Relaxed structures from a DFT study of interstitial H near the interface of HfO2/SiO2 on Si0.5Ge0.5(001) strained to Si

They can include metastable forms and reference structures, such as a clean host or a free molecule. Learned potentials proposed many of the starting structures, and made any amorphous part.

A periodic cell (Ge80H9Hf66O260Si164, net moment 1 μB), relaxed in HSE06:
579
Lattice="10.8885 10.8885 0 -10.8885 10.8885 0 1.0953 -0.3708 38.3968" pbc="T T T"
O -8.027 13.603 0.016
O 2.862 13.603 0.014
O -2.558 8.095 0.067
Si -1.418 9.248 0.148
O -2.556 18.981 0.069
Si -1.418 20.135 0.148
Si 1.978 7.036 0.243
Si -6.844 9.416 0.231
Si 4.045 9.416 0.231
Si -6.851 14.722 0.172
Si 4.039 14.722 0.168
Si 1.978 17.923 0.241
Si 1.609 1.709 0.274
Si -3.664 6.945 0.35
Si 1.61 12.598 0.273
Si -1.768 3.587 0.442
Si -3.406 12.67 0.444
Si 7.485 12.668 0.436
Si -3.664 17.834 0.354
Si -1.771 14.477 0.451
Si 0.215 8.087 1.442
Si 0.216 18.974 1.442
Ge -5.277 8.204 1.531
Ge 5.611 8.205 1.533
Si -8.045 10.956 1.5
Si 2.845 10.956 1.499
Si 5.652 13.613 1.547
Si 3.023 5.461 1.578
Si -2.412 10.902 1.576
Si 8.477 10.903 1.573
Si -5.238 13.617 1.555
Si 3.025 16.348 1.574
Ge 0.078 2.773 1.672
Si -2.565 5.384 1.678
Ge 0.08 13.661 1.673
Si -2.571 16.273 1.688
Si -1.114 6.763 2.928
Ge -9.339 9.493 2.882
Ge 1.551 9.493 2.882
Ge -3.869 9.572 2.949
Ge 7.02 9.576 2.949
Si -6.629 12.244 2.911
Si 4.263 12.244 2.907
Si -1.114 17.654 2.932
Ge 1.552 4.17 2.98
Ge -6.568 6.816 3.019
Ge 4.319 6.818 3.021
Ge 1.556 15.059 2.979
Ge -1.133 1.295 3.102
Ge -3.949 4.065 3.054
Ge -1.131 12.183 3.104
Ge -3.956 14.958 3.069
Si -2.493 8.135 4.293
Si -5.301 10.889 4.343
Si 5.589 10.893 4.344
Si -7.968 13.605 4.305
Si 2.927 13.605 4.303
Si -2.493 19.03 4.294
Si -2.525 2.714 4.412
Si 0.17 5.466 4.407
Si -7.96 8.2 4.353
Si 2.927 8.202 4.357
Ge -10.624 10.816 4.443
Ge 0.268 10.814 4.444
Si -2.524 13.601 4.416
Si 0.174 16.355 4.406
Ge -5.244 5.458 4.477
Ge 5.635 5.466 4.492
Si -1.165 4.074 5.785
Ge 4.194 4.071 5.793
Ge -3.814 6.835 5.817
Ge 1.576 6.819 5.754
Ge 7.073 6.848 5.822
Si -6.611 9.528 5.767
Ge -1.2 9.476 5.778
Si 4.279 9.532 5.769
Ge 9.685 9.483 5.782
Ge -3.901 12.217 5.754
Ge 6.987 12.224 5.756
Ge -9.271 12.268 5.803
Ge 1.625 12.266 5.8
Si -1.159 14.964 5.783
Ge 4.211 14.956 5.784
Ge 1.581 17.708 5.752
Si 0.17 2.709 7.178
Si -2.487 5.416 7.203
Si 2.905 5.479 7.192
Ge 0.193 8.139 7.21
Si -5.267 8.164 7.17
Si 5.623 8.18 7.182
Si -7.93 10.879 7.191
Si -2.521 10.883 7.161
Si 2.963 10.88 7.198
Si 8.366 10.895 7.165
Ge -5.265 13.601 7.173
Si 0.181 13.599 7.172
Ge 5.624 13.6 7.184
Si -2.483 16.312 7.194
Si 2.929 16.369 7.176
Ge 0.196 19.033 7.204
Si -1.177 12.228 8.546
Ge 1.595 14.97 8.534
Si -1.184 1.345 8.564
Ge -3.883 4.079 8.61
Ge 1.556 4.087 8.559
Si -6.604 6.798 8.574
Ge -1.182 6.784 8.645
Si 4.281 6.798 8.567
Ge -9.314 9.536 8.605
Ge -3.853 9.496 8.551
Ge 1.576 9.534 8.604
Ge 7.031 9.528 8.567
Ge -6.614 12.248 8.622
Ge 4.278 12.246 8.639
Ge -3.881 14.972 8.59
Ge -1.177 17.677 8.637
Si 2.946 2.789 9.979
Si 5.603 5.435 9.97
Si 2.959 8.148 9.974
Si -7.928 8.157 9.978
Si -2.526 8.178 10.028
Si 8.369 8.196 10.012
Ge -5.196 10.865 9.992
Si 0.123 10.858 9.956
Ge 5.691 10.885 10.04
Si 11.012 10.859 9.963
Si -2.526 13.559 9.951
Si 8.353 13.553 9.985
Si 2.95 13.676 9.995
Ge 0.254 16.312 10.004
Si 5.601 16.324 9.987
Ge 0.204 5.414 10.053
Ge 1.557 1.356 11.233
Ge 1.553 12.237 11.238
Ge 6.979 6.806 11.341
Ge -1.189 14.933 11.331
Ge -1.256 4.053 11.407
Si 4.301 4.1 11.417
Ge -3.916 6.792 11.379
Ge 1.605 6.828 11.426
Ge -6.575 9.509 11.403
Si -1.196 9.528 11.431
Ge 4.312 9.484 11.412
Si 9.693 9.529 11.439
Ge -3.833 12.217 11.447
Si 4.304 14.989 11.441
Ge 1.605 17.725 11.427
Ge 7.048 12.239 11.519
Si -7.941 10.98 12.646
Si 2.936 10.954 12.643
Ge 0.162 2.618 12.701
Ge 0.157 13.501 12.707
Si -2.481 16.386 12.677
Si -2.587 5.455 12.807
Si 2.985 5.478 12.823
Si 0.17 8.17 12.788
Si -5.255 13.579 12.784
Si 2.985 16.381 12.825
Si 0.179 19.072 12.8
Ge 5.678 8.123 12.906
Ge -5.218 8.154 12.902
Si -2.539 10.816 12.914
Si 8.348 10.789 12.946
Si 5.625 13.617 12.872
Ge 1.552 4.057 14.013
Ge -9.262 9.613 14.028
Ge 1.616 9.587 14.024
Ge -3.723 14.901 13.984
Ge 1.56 14.937 14.005
Si -1.198 6.809 14.146
Si -1.183 17.69 14.143
Si -6.618 12.215 14.154
Si 4.251 12.186 14.152
Ge -1.14 12.146 14.276
Ge 9.751 12.164 14.261
Ge 6.961 15.004 14.296
Ge 4.202 6.862 14.379
Ge 4.204 17.767 14.383
Ge 7.02 9.444 14.488
Ge -3.857 9.499 14.461
Si 0.001 5.211 15.333
Si 0.009 16.085 15.327
Si 2.667 2.526 15.386
Si 2.64 13.377 15.374
Si 0.573 0.211 15.51
Si -2.196 2.977 15.484
Si -7.627 8.797 15.53
Si 3.257 8.781 15.519
Si -5.822 10.439 15.501
Si 5.057 10.417 15.5
Si 0.559 11.054 15.51
Si -2.196 13.869 15.464
Si -5.04 5.762 15.651
H -5.155 15.24 15.723
Si 8.204 7.7 15.761
Si -2.628 7.814 15.758
O 1.605 1.405 15.92
O -1.081 4.103 15.93
Si 5.619 5.816 15.933
O 1.574 12.263 15.911
O -1.081 14.986 15.928
O 7.083 6.536 16.009
O -3.823 6.758 16.082
H 0.747 5.86 16.432
H 0.747 16.738 16.429
O 3.107 3.331 16.736
O 3.071 14.175 16.722
O 8.136 13.123 16.823
O -2.872 13.224 16.8
O 0.329 10.259 16.923
H -5.565 10.911 16.892
H 5.308 10.887 16.892
O 0.33 21.188 16.918
O 2.506 8.685 17.002
O 2.491 19.585 17.006
O 5.144 16.272 17.064
O -1.929 8.06 17.23
O -2.019 18.88 17.246
O 4.983 5.914 17.433
Si 1.306 9.364 17.877
Si 1.288 20.274 17.871
O -4.46 14.679 18.202
Si 2.595 3.378 18.276
O -0.835 5.904 18.317
Si 7.859 13.605 18.339
Si -3.126 13.751 18.31
Si 2.585 14.253 18.264
O 6.461 14.415 18.296
O -0.813 16.808 18.325
O 1.068 3.966 18.368
O 1.059 14.846 18.375
Si -1.073 7.494 18.498
O 0.364 8.23 18.539
Si 5.306 15.526 18.474
Si -1.106 18.384 18.508
O 0.311 19.16 18.513
Si 5.236 4.823 18.595
O -1.66 3.473 18.806
O -1.703 14.408 18.778
O -8.215 12.779 18.875
O 2.672 12.777 18.89
O 3.808 15.095 18.95
O 3.784 4.221 19.011
Si -0.376 4.483 18.96
Si -0.388 15.376 18.957
O -8.92 10.254 19.054
O 1.973 10.252 19.052
O 7.499 12.359 19.274
O -3.557 12.551 19.292
O -4.962 5.584 19.632
O 5.878 5.625 19.825
O -1.864 7.753 19.919
Si -8.812 11.659 19.857
Si 2.075 11.651 19.863
O -1.865 18.638 19.951
O 0.576 1.287 20.225
O 0.581 12.171 20.241
O 6.688 10.07 20.314
O -4.234 10.165 20.283
O -0.151 4.715 20.531
Si -3.398 11.549 20.546
O -0.171 15.594 20.531
Si 7.552 11.432 20.581
O -1.795 11.272 20.689
O 9.145 11.15 20.791
Si -4.492 5.213 21.139
O -7.943 11.514 21.203
O 2.948 11.495 21.205
Si -4.495 16.075 21.282
Si -0.483 1.045 21.393
O -3.047 4.563 21.41
Si -0.52 11.961 21.375
Si -1.663 8.002 21.514
O -3.048 15.422 21.478
Si -1.671 18.89 21.549
Hf -4.86 8.849 21.598
Hf 6.023 8.803 21.649
O -4.49 6.692 21.826
O 5.304 15.069 21.781
O -0.485 8.953 21.871
O -5.583 15.022 21.885
O -0.495 19.837 21.923
O 3.291 5.775 22.028
O 6.403 6.67 21.958
O 7.083 12.109 21.961
O -3.825 12.164 21.968
O 3.286 16.676 21.998
O -0.839 2.428 22.235
Hf -1.154 4.481 22.15
O 4.176 8.247 22.233
O -6.693 8.26 22.211
O -0.839 13.338 22.24
Hf -1.143 15.385 22.17
O -3.004 8.593 22.326
O -1.549 6.599 22.378
O 7.885 8.586 22.378
O -1.556 17.485 22.409
O 2.844 3.178 22.543
O 1.58 7.714 22.487
O 2.876 14.063 22.515
Si 3.912 15.284 22.534
O 1.599 18.621 22.468
Si 3.894 4.382 22.583
O 0.172 0.291 22.67
Si 3.04 7.206 22.719
O 0.074 11.17 22.662
Si 3.058 18.106 22.696
O -5.432 10.282 22.901
O 5.436 10.274 22.913
Hf -7.746 11.948 23.124
Hf 3.16 11.945 23.115
Hf 0.705 9.254 23.437
O 0.405 4.828 23.48
O 0.418 15.728 23.487
Hf 0.725 20.135 23.451
Hf -3.289 6.661 23.638
O -8.269 9.978 23.61
O 2.593 9.983 23.606
Hf -3.27 17.563 23.716
Hf -4.294 11.775 23.855
Hf 6.602 11.757 23.857
O -5.991 12.849 23.914
O 4.917 12.849 23.909
O 1.585 12.719 24.023
O 1.591 1.831 24.073
O -4.394 5.038 24.15
O 3.845 4.622 24.23
O 3.86 15.518 24.186
O -4.389 15.93 24.187
Hf -0.439 1.554 24.289
O -2.015 4.892 24.264
Hf -0.445 12.447 24.284
O -2.469 12.9 24.339
O 8.421 12.896 24.329
O -2.005 15.79 24.309
O 3.37 7.236 24.389
O -4.975 7.634 24.381
O 5.906 7.644 24.43
Hf -6.41 9.214 24.448
O 3.385 18.125 24.369
Hf 1.843 3.847 24.527
Hf 4.461 9.217 24.466
Hf 1.865 14.731 24.503
O 0.59 7.854 24.98
O 0.615 18.73 24.984
Hf -0.448 6.06 25.053
O -2.142 7.464 25.101
O -0.225 10.626 25.065
O 10.652 10.621 25.066
Hf -0.427 16.939 25.087
O -4.65 10.186 25.221
O 6.24 10.183 25.228
O -2.105 18.374 25.151
Hf 5.066 5.946 25.346
Hf 7.521 14.522 25.342
Hf 5.071 16.832 25.318
O -7.163 11.245 25.397
O 3.73 11.236 25.387
Hf -3.367 14.523 25.363
O 0.124 3.083 25.598
O 0.141 13.975 25.586
O 1.386 5.509 25.792
O 1.413 16.387 25.796
O -4.299 12.594 25.861
O 6.601 12.587 25.861
Hf -6.335 13.103 26.044
Hf 4.566 13.096 26.039
O 2.725 3.021 26.238
O 2.736 13.901 26.21
Hf 2.169 7.339 26.341
O -7.15 8.796 26.348
O -5.283 14.92 26.286
O 5.608 14.916 26.254
Hf 2.192 18.225 26.339
O 3.726 8.797 26.363
O -4.164 6.283 26.659
O 6.735 6.281 26.674
O 3.769 6.055 26.85
O -2.261 9.785 26.847
O 3.788 16.937 26.839
O -1.087 6.017 26.929
O 8.631 9.787 26.87
O -1.065 16.899 26.96
Hf -2.567 7.598 27.105
Hf 8.33 7.602 27.142
Hf -0.342 10.443 27.116
Hf 10.553 10.44 27.122
Hf -4.045 10.661 27.085
Hf 6.845 10.659 27.09
O 1.478 0.784 27.187
O -2.879 3.77 27.237
O 1.299 9.137 27.203
Hf -7.845 10.487 27.237
Hf 3.039 10.49 27.243
O 1.477 11.678 27.185
O 1.307 20.02 27.202
O -2.876 14.658 27.255
O -0.936 1.467 27.377
O -0.938 12.361 27.366
Hf 0.958 2.722 27.501
Hf 0.959 13.615 27.485
O -6.172 11.801 27.677
O 4.717 11.795 27.672
O -4.361 8.837 27.887
O 6.529 8.833 27.894
Hf -4.352 4.933 28.226
Hf -4.352 15.818 28.245
O -0.894 7.95 28.347
O 1.956 6.917 28.4
O 1.975 17.805 28.396
O -0.89 18.838 28.37
O -0.482 3.93 28.53
O -3.602 12.041 28.512
O 7.283 12.044 28.514
O -0.475 14.81 28.539
O 2.27 14.683 28.641
O 2.262 3.805 28.654
Hf -1.988 13.395 28.715
Hf 8.895 13.401 28.707
Hf 3.397 5.488 28.827
O -5.957 14.58 28.814
O 4.936 14.576 28.788
Hf 3.404 16.369 28.818
O -2.841 6.189 28.875
O -2.836 17.072 28.894
Hf -0.91 5.874 29.072
Hf -0.904 16.752 29.091
O -5.645 6.406 29.175
O 5.241 6.409 29.18
O -8.089 9.729 29.2
O 2.79 9.734 29.202
O -0.246 10.343 29.198
O 10.656 10.34 29.2
Hf 0.849 8.525 29.306
Hf 0.863 19.408 29.309
Hf -5.266 12.781 29.536
Hf 5.621 12.785 29.532
O 0.953 1.882 29.684
Hf -5.09 8.343 29.718
Hf 5.794 8.345 29.723
O 0.946 12.767 29.686
O -3.563 14.361 29.746
O 7.323 14.368 29.739
O -5.454 10.493 29.976
O 5.429 10.493 29.975
O -7.13 12.404 30.228
O 3.757 12.407 30.222
O 0.194 6.95 30.44
O 0.215 17.829 30.445
Hf 2.389 2.983 30.53
Hf 2.383 13.868 30.526
O -1.595 12.767 30.602
O 9.297 12.77 30.593
O 2.922 5.12 30.709
O -3.481 8.222 30.704
O 7.406 8.223 30.702
O 2.924 16 30.7
Hf -7.249 10.374 30.849
Hf 3.635 10.377 30.85
Hf 0.031 11.382 30.912
Hf 10.923 11.384 30.91
O -1.319 4.654 31.083
O -1.317 15.543 31.089
O -6.446 8.489 31.22
O 4.437 8.491 31.223
O 0.924 9.366 31.214
O 0.932 20.253 31.215
O -5.005 13.388 31.578
O 5.882 13.392 31.571
Hf -2.931 14.132 31.735
Hf 7.959 14.135 31.727
O 1.975 0.852 31.927
O 1.975 11.74 31.926
O 1.095 3.692 31.987
O 1.095 14.582 31.988
Si -0.275 4.497 32.294
Si -3.146 8.413 32.269
Si 7.746 8.413 32.267
Si -0.274 15.386 32.3
O 3.541 3.396 32.389
O -3.783 4.927 32.417
O 3.539 14.281 32.385
O -3.783 15.815 32.421
O -1.689 7.85 32.53
Hf 0.299 7.869 32.472
O -1.684 18.74 32.522
Hf 0.305 18.757 32.472
O 2.427 7.22 32.59
O -3.394 9.957 32.648
O 7.497 9.957 32.643
O -0.981 10.989 32.605
O 9.909 10.991 32.599
O 2.431 18.107 32.586
Hf 2.545 5.193 32.786
Si -6.031 13.493 32.844
Si 4.857 13.493 32.84
Hf 2.548 16.081 32.782
O 0.382 5.814 32.94
O 0.384 16.703 32.946
O -7.642 9.844 33.021
O 3.243 9.846 33.023
O -3.046 12.597 32.965
O 7.843 12.598 32.956
O -4.351 7.595 33.085
O 6.542 7.595 33.084
Si 8.441 11.14 33.248
O -6.61 12.014 33.207
O 4.279 12.012 33.202
O 4.765 5.961 33.274
Hf -6.797 7.958 33.286
Hf 4.087 7.959 33.288
Si -2.448 11.138 33.255
Si -8.116 11.364 33.315
Si 2.772 11.366 33.314
O 4.765 16.845 33.27
O -1.076 3.577 33.399
Si -4.477 5.945 33.423
Si 6.413 5.947 33.425
O -1.075 14.465 33.403
O -5.435 14.201 34.184
O 5.454 14.2 34.18
O 0.324 8.712 34.267
O 0.325 19.601 34.268
O 1.948 0.776 34.63
O 1.947 11.668 34.629
O 2.473 5.209 34.744
O 2.477 16.096 34.74
O -3.669 5.847 34.835
O -3.67 16.737 34.839
O -2.594 10.952 34.876
O 8.295 10.954 34.868
Si -0.868 3.423 35.059
O 3.453 7.621 35.145
Si -0.869 14.311 35.064
O 3.456 18.508 35.142
O 0.653 2.868 35.413
O 0.653 13.759 35.419
O -1.219 4.902 35.588
O -1.593 7.453 35.583
O -2.063 13.384 35.59
O 8.825 13.386 35.585
O -1.22 15.79 35.592
O -1.592 18.34 35.584
O 3.513 2.523 35.663
Si -0.101 8.131 35.701
O 3.514 13.411 35.661
Si -5.752 13.672 35.709
Si 5.138 13.672 35.705
Si -0.099 19.018 35.7
Si 1.986 1.936 35.77
Si -2.365 6.047 35.794
Si 2.48 6.458 35.765
O -4.662 12.45 35.831
O 6.227 12.45 35.828
Si 1.987 12.826 35.771
Si -2.366 16.936 35.797
Si 2.482 17.344 35.761
Si -3.052 12.125 35.884
Si 7.838 12.125 35.878
O 0.975 6.981 36.056
O 0.977 17.868 36.052
O -0.046 9.2 36.953
O -5.42 14.658 36.966
O 5.469 14.659 36.962
O -0.044 20.085 36.954
O 1.908 1.22 37.219
O 2.899 5.882 37.226
O 1.91 12.107 37.218
O 2.9 16.77 37.223
O -2.974 5.951 37.294
O -2.974 16.84 37.297
H -5.152 9.594 37.382
H 5.738 9.593 37.382
O -2.737 11.665 37.387
O 8.155 11.662 37.38
H -0.207 3.634 37.504
H -0.215 14.528 37.513
O -6.87 7.928 38.221
O 4.02 7.927 38.222
